Relaxed surfaces of AgSi2P3 (Imm2)

Miller indices refer to the conventional cell with roughly a = 3.7 Å, b = 11.3 Å, c = 5.5 Å. A slab's termination, or an adsorbate's site, needn't be the most stable one. Unless it was free, the lattice is the bulk crystal's, which may come from another functional.

A (100) slab (6 Ag, 18 P and 12 Si atoms), relaxed in r2SCAN+rVV10:
36
Lattice="5.5436 0 0 0 11.295 0 0 0 23.6103" pbc="T T F"
P 4.634 5.648 6.494
P 4.009 2.142 7.066
P 4.009 9.153 7.066
Ag 5.198 0 7.555
Si 5.142 3.9 7.714
Si 5.142 7.395 7.714
Ag 3.212 5.648 8.734
P 1.672 0 8.897
Si 2.845 1.882 8.924
Si 2.845 9.413 8.924
P 1.434 3.766 9.095
P 1.434 7.529 9.095
Ag 0.045 0 10.79
P 4.159 2.029 10.813
P 4.159 9.266 10.813
Si 0.092 3.784 10.947
P 4.417 5.648 10.93
Si 0.092 7.511 10.947
P 1.645 0 12.68
Si 2.864 1.864 12.664
Si 2.864 9.431 12.664
P 1.388 3.619 12.797
Ag 2.817 5.648 12.82
P 1.388 7.676 12.797
P 4.206 1.881 14.515
P 4.206 9.414 14.515
Si 0.073 3.765 14.686
P 4.444 5.648 14.713
Si 0.073 7.53 14.686
Ag 0.44 0 14.876
Si 2.371 1.748 15.897
Si 2.371 9.548 15.897
Ag 2.426 5.648 16.055
P 1.237 3.506 16.545
P 1.237 7.789 16.545
P 1.862 0 17.116

A (101) slab (5 Ag, 15 P and 10 Si atoms), relaxed in r2SCAN+rVV10 with the first 6 atoms held:
30
Lattice="6.5552 0 0 -3.1758 5.7345 0 0 0 27.4615" pbc="T T F"
P 5.141 1.577 13.337
P -1.111 5.261 13.337
P 1.898 3.221 13.489
Si 3.018 1.451 14.125
Si -0.193 3.343 14.125
Ag 3.118 5.292 14.104
P 3.801 2.235 7.047
P 0.113 4.408 7.047
Ag 1.409 2.392 7.517
Si 4.343 0.352 8.097
Si -1.796 3.97 8.097
P 0.175 0.297 8.156
P 0.745 1.265 10.154
P 4.417 3.524 10.324
P 0.943 5.571 10.324
Ag 1.993 3.382 10.931
Si 5.255 1.591 11.092
Si -1.154 5.368 11.092
P 3.104 1.279 16.39
P -0.385 3.335 16.39
P 2.92 4.954 16.571
Ag 0.743 1.261 17.15
Si 4.06 3.162 17.223
Si 0.799 5.083 17.223
P 4.085 2.862 19.468
P 0.525 4.96 19.468
P 0.389 0.659 19.588
Ag 1.627 2.761 19.7
Si 4.899 0.932 20.359
Si -1.558 4.737 20.359

A (132) slab (6 Ag, 18 P and 12 Si atoms), relaxed in r2SCAN+rVV10 with the first 12 atoms held:
36
Lattice="6.5552 0 0 0.2736 9.2167 0 0 0 24.2043" pbc="T T F"
P 1 3.573 11.018
Si 5.432 2.779 11.104
Si 1.186 5.85 11.123
Ag 3.462 8.946 11.087
P 5.514 0.493 11.156
P 3.277 6.479 11.277
P 6.52 6.549 12.927
Ag 2.153 2.705 12.996
Si 4.397 5.755 13.013
Si 6.706 8.826 13.032
P 4.479 3.469 13.066
P 1.968 0.238 13.186
P 3.315 6.922 6.802
P 1.52 3.765 7.188
P 5.45 0.272 7.293
Ag 5.901 2.706 7.622
Si 1.78 5.833 7.899
Si 3.751 8.758 7.911
Ag 4.296 6.051 9
Si 2.203 2.957 9.138
P 2.022 0.666 9.152
Si 6.761 9.029 9.181
P 4.342 3.518 9.326
P 0.219 6.729 9.274
P 5.26 0.291 14.831
Si 5.457 2.551 14.922
P 3.368 6.459 14.951
Si 3.373 8.767 14.967
P 0.944 3.428 15.085
Ag 0.808 5.914 15.252
Si 2.386 2.292 16.175
Si 4.835 5.563 16.427
Ag 0.377 8.474 16.615
P 4.339 3.308 16.722
P 2.39 0.247 16.958
P 6.354 6.314 17.655

A (112) slab (5 Ag, 15 P and 10 Si atoms), relaxed in r2SCAN+rVV10 with the first 12 atoms held:
30
Lattice="6.5552 0 0 -2.1406 8.0953 0 0 0 25.0517" pbc="T T F"
Si 1.983 2.045 10.633
P -1.111 8.061 10.633
Ag 5.259 0.284 11.331
P 1.898 6.231 11.547
P 5.141 4.651 12.029
Si -0.193 6.585 12.089
P 2.064 2.754 12.806
Si 3.018 4.833 12.806
Ag -0.261 3.073 13.505
P 5.074 0.924 13.721
P -0.379 7.44 14.203
Si 2.983 1.278 14.263
P 1.12 7.36 7.445
P 0.083 1.25 7.693
P 4.634 5.456 8.184
Si 4.576 0.689 8.41
Si -0.874 7.449 8.501
P 0.74 3.057 9.003
Ag 2.419 6.026 9.153
Si 5.317 4.063 9.787
P 4.122 2.117 10.003
P 3.156 5.487 14.971
Si 4.039 7.58 15.007
Ag 0.762 5.656 15.412
P -0.573 3.805 16.174
P 2.699 2.208 16.308
Si 0.492 2.027 16.623
Si 3.805 4.21 16.78
Ag 4.209 0.61 17.228
P 4.38 8.048 17.188
